Relaxed structures from a DFT study of Fe on Hf's site in HfZrO4 (Pc); polar orthorhombic phase, Hf and Zr in alternate (001) planes

They can include metastable forms, forms that only their symmetry keeps from distorting, and reference structures, such as a clean host or a free molecule. Many lattices were held, and may come from another functional. Learned potentials proposed many of the starting structures, and made any amorphous part.

A supercell with the defect (1 Fe, 23 Hf, 96 O and 24 Zr atoms, net moment 6 μB), relaxed in HSE06:
144
Lattice="-5.2731 -10.1022 5.0861 -5.25 5.0511 -10.1482 5.2808 -5.0511 -10.1641" pbc="T T T"
Zr -0.167 -1.193 -17.725
O -1.431 -4.847 -16.486
O -1.388 0.191 -16.447
O -0.765 -2.218 -15.937
Hf -2.437 -6.225 -15.218
Hf 0.188 -3.867 -15.221
Fe -2.279 -1.093 -15.075
O -3.807 -5.223 -13.966
O -1.177 -4.876 -13.967
O -3.77 -0.187 -14.01
O -1.146 0.196 -13.925
O -4.542 -7.922 -13.419
O -1.911 -7.239 -13.434
O -4.554 -2.899 -13.395
O 0.729 -2.871 -13.434
O -1.899 -2.177 -13.396
Zr -2.774 -8.923 -12.678
Zr -5.409 -6.257 -12.655
Zr -0.138 -6.239 -12.689
Zr -2.766 -3.85 -12.671
Zr 2.495 -3.874 -12.7
Zr -0.132 -1.191 -12.669
Zr -2.767 1.168 -12.702
O -4.035 -10.29 -11.398
O -1.4 -9.918 -11.396
O -4.034 -5.232 -11.401
O 1.24 -5.236 -11.429
O -1.397 -4.876 -11.411
O 3.872 -4.862 -11.411
O -4.027 -0.179 -11.421
O -1.4 0.185 -11.395
O -3.345 -7.903 -10.875
O -5.969 -7.241 -10.851
O -0.707 -7.249 -10.871
O -3.341 -2.853 -10.859
O 1.922 -2.854 -10.899
O -5.973 -2.198 -10.875
O -0.709 -2.2 -10.867
O -3.343 2.199 -10.869
Hf 2.829 -6.226 -10.165
Hf 0.199 -3.877 -10.153
Hf -5.062 1.186 -10.15
Hf -2.44 -11.279 -10.137
Hf -5.073 -8.929 -10.138
Hf 0.189 -8.925 -10.148
Hf -2.445 -6.227 -10.144
Hf -5.076 -3.875 -10.143
Hf -2.435 -1.174 -10.141
O -3.808 -10.279 -8.877
O -1.172 -9.927 -8.872
O -3.819 -5.227 -8.881
O 1.449 -5.236 -8.918
O -6.451 -4.866 -8.873
O -1.19 -4.861 -8.893
O 4.079 -4.884 -8.878
O -3.822 -0.173 -8.891
O -6.455 0.182 -8.887
O -1.18 0.178 -8.88
O -1.918 -7.236 -8.351
O 3.352 -7.247 -8.389
O 0.721 -2.857 -8.38
O -1.91 -12.284 -8.346
O -4.547 -7.917 -8.336
O 0.735 -7.924 -8.333
O -7.186 -7.228 -8.335
O -4.56 -2.864 -8.344
O -7.189 -2.174 -8.347
O -1.927 -2.176 -8.342
O -4.563 2.186 -8.339
Zr 2.507 -8.938 -7.69
Zr -0.145 -11.288 -7.588
Zr -2.777 -8.916 -7.6
Zr -5.416 -6.238 -7.597
Zr -0.142 -6.213 -7.627
Zr -8.047 -3.861 -7.596
Zr -2.785 -3.865 -7.601
Zr 2.481 -3.9 -7.58
Zr -5.414 -1.19 -7.6
Zr -0.145 -1.197 -7.605
Zr -2.791 1.189 -7.602
O 1.143 -5.149 -6.415
O -4.045 -10.278 -6.315
O 1.221 -10.195 -6.334
O -1.423 -9.931 -6.308
O -9.307 -5.225 -6.316
O -4.058 -5.226 -6.324
O -6.684 -4.862 -6.314
O -1.444 -4.898 -6.334
O -4.061 -0.17 -6.331
O -1.423 0.182 -6.325
O -0.713 -12.292 -5.782
O -3.328 -7.901 -5.792
O 1.937 -7.743 -5.78
O -0.632 -7.263 -5.797
O -5.978 -7.244 -5.781
O -8.635 -2.826 -5.802
O -3.364 -2.847 -5.796
O 1.912 -2.83 -5.803
O -5.99 -2.188 -5.793
O -0.728 -2.21 -5.807
O -3.373 2.211 -5.794
Hf 0.181 -13.985 -5.061
Hf -5.084 -8.924 -5.059
Hf -7.718 -6.23 -5.055
Hf -2.45 -6.225 -5.059
Hf -5.087 -3.871 -5.062
Hf 0.199 -3.889 -5.081
Hf -2.45 -1.181 -5.07
Hf -2.463 -11.302 -5.048
Hf 0.13 -8.963 -5.018
O -3.822 -10.271 -3.798
O -1.2 -9.942 -3.791
O -9.089 -5.223 -3.796
O -3.812 -5.226 -3.811
O -6.452 -4.877 -3.793
O -1.176 -4.883 -3.816
O -3.826 -0.182 -3.814
O -1.192 0.173 -3.806
O -1.929 -12.294 -3.256
O -4.556 -7.911 -3.268
O -7.197 -7.232 -3.259
O -1.911 -7.246 -3.285
O -4.558 -2.873 -3.264
O 0.713 -2.879 -3.271
O -1.925 -2.182 -3.273
Zr -0.125 -6.236 -2.552
Zr -2.795 -8.914 -2.515
Zr -5.423 -6.239 -2.518
Zr -2.778 -3.865 -2.526
Zr -0.145 -1.192 -2.532
O -4.05 -5.229 -1.254
O -1.406 -4.873 -1.263
O -4.061 -10.273 -1.245
O -1.422 -9.919 -1.245
O -3.366 -7.901 -0.719
O -6 -7.254 -0.716
O -3.355 -2.861 -0.71
O -0.724 -2.201 -0.737
Hf -2.459 -11.276 0.019
Hf -5.099 -8.924 0.019
Hf -2.446 -6.237 -0.009
O -3.835 -10.275 1.276
O -3.827 -5.24 1.259
O -4.572 -7.915 1.811

A supercell with the defect (1 Fe, 23 Hf, 96 O and 24 Zr atoms, net moment 4 μB), relaxed in HSE06:
144
Lattice="-5.2731 -10.1022 5.0861 -5.25 5.0511 -10.1482 5.2808 -5.0511 -10.1641" pbc="T T T"
Zr -0.161 -1.134 -17.754
O -1.389 -4.822 -16.47
O -1.342 0.239 -16.523
O -3.24 -2.652 -15.803
O -0.751 -2.127 -15.815
Hf -2.429 -6.209 -15.211
Hf 0.209 -3.895 -15.205
Fe -2.286 -1.34 -15.008
O -3.727 -0.284 -14.088
O -1.177 -4.88 -13.952
O -1.195 0.065 -14.012
O -3.816 -5.244 -13.949
O -4.544 -7.929 -13.42
O -1.912 -7.236 -13.431
O -4.564 -2.914 -13.353
O 0.732 -2.889 -13.419
O -1.896 -2.214 -13.284
Zr -2.77 -8.921 -12.677
Zr -5.416 -6.254 -12.671
Zr -0.136 -6.247 -12.673
Zr 2.511 -3.871 -12.7
Zr -0.107 -1.211 -12.661
Zr -2.765 1.127 -12.746
Zr -2.783 -3.908 -12.642
O -4.02 -0.188 -11.454
O -4.016 -10.296 -11.405
O -1.394 -9.914 -11.396
O -4.037 -5.243 -11.388
O 1.25 -5.236 -11.437
O -1.394 -4.886 -11.396
O 3.882 -4.871 -11.433
O -1.385 0.19 -11.436
O -3.351 -7.912 -10.871
O -0.707 -7.253 -10.862
O 1.936 -2.852 -10.903
O -5.979 -2.193 -10.859
O -3.344 2.188 -10.883
O -5.964 -7.231 -10.849
O -3.341 -2.872 -10.828
O -0.693 -2.19 -10.841
Hf -5.095 -8.949 -10.166
Hf 2.832 -6.215 -10.168
Hf -2.428 -1.18 -10.157
Hf -5.059 1.183 -10.154
Hf -2.435 -11.276 -10.14
Hf 0.201 -8.921 -10.13
Hf -2.45 -6.239 -10.131
Hf -5.083 -3.878 -10.133
Hf 0.211 -3.878 -10.143
O -3.817 -10.29 -8.88
O -1.173 -9.928 -8.876
O -3.83 -5.241 -8.872
O 1.455 -5.229 -8.933
O -6.459 -4.878 -8.867
O -1.192 -4.86 -8.884
O 4.083 -4.878 -8.925
O -3.827 -0.173 -8.909
O -6.461 0.2 -8.871
O -1.19 0.183 -8.9
O -1.941 -7.241 -8.352
O 0.721 -2.834 -8.398
O -1.902 -12.281 -8.348
O -4.591 -7.96 -8.333
O 0.732 -7.915 -8.313
O -7.186 -7.265 -8.35
O 3.354 -7.213 -8.349
O -4.575 -2.87 -8.333
O -7.19 -2.169 -8.337
O -1.939 -2.166 -8.341
O -4.575 2.19 -8.328
Zr -0.137 -11.269 -7.579
Zr -2.785 -8.924 -7.602
Zr 2.513 -8.889 -7.626
Zr -5.42 -6.253 -7.596
Zr -0.156 -6.211 -7.609
Zr -8.05 -3.863 -7.598
Zr -2.795 -3.86 -7.603
Zr 2.479 -3.897 -7.574
Zr -5.418 -1.182 -7.604
Zr -0.146 -1.186 -7.622
Zr -2.799 1.191 -7.614
O 1.076 -5.066 -6.479
O -4.037 -10.284 -6.314
O 1.234 -10.141 -6.311
O -1.418 -9.922 -6.319
O -9.307 -5.223 -6.319
O -4.076 -5.225 -6.319
O -6.694 -4.864 -6.316
O -1.483 -4.885 -6.324
O -4.046 -0.177 -6.339
O -1.423 0.191 -6.336
O -0.707 -12.282 -5.787
O -3.357 -7.896 -5.806
O -5.988 -7.24 -5.776
O -0.702 -7.243 -5.787
O -8.634 -2.805 -5.809
O -3.37 -2.845 -5.792
O 1.911 -2.824 -5.796
O -5.992 -2.179 -5.787
O -0.73 -2.207 -5.82
O -3.399 2.216 -5.792
Hf 0.189 -13.973 -5.076
Hf -2.454 -11.286 -5.05
Hf -5.084 -8.92 -5.066
Hf -7.724 -6.24 -5.061
Hf -2.467 -6.227 -5.062
Hf -5.093 -3.867 -5.061
Hf 0.178 -3.885 -5.105
Hf -2.443 -1.181 -5.083
Hf 0.158 -8.89 -5.008
O -3.824 -10.259 -3.803
O -1.192 -9.917 -3.805
O -9.099 -5.226 -3.798
O -3.819 -5.218 -3.798
O -6.46 -4.873 -3.794
O -1.167 -4.892 -3.812
O -3.827 -0.179 -3.827
O -1.187 0.162 -3.814
O -1.929 -12.276 -3.258
O -4.564 -7.905 -3.271
O -7.205 -7.226 -3.256
O -1.926 -7.241 -3.274
O -4.557 -2.87 -3.257
O 0.714 -2.934 -3.269
O -1.917 -2.189 -3.282
Zr -2.799 -8.912 -2.512
Zr -0.149 -6.254 -2.539
Zr -5.426 -6.231 -2.517
Zr -2.776 -3.865 -2.522
Zr -0.139 -1.211 -2.538
O -1.407 -4.873 -1.252
O -4.063 -10.27 -1.248
O -1.421 -9.914 -1.248
O -4.049 -5.23 -1.235
O -3.367 -7.896 -0.709
O -6.009 -7.258 -0.72
O -3.351 -2.857 -0.705
O -0.723 -2.204 -0.734
Hf -2.454 -11.28 0.013
Hf -5.098 -8.923 0.018
Hf -2.456 -6.222 0.013
O -3.839 -10.292 1.279
O -3.82 -5.22 1.294
O -4.572 -7.91 1.811
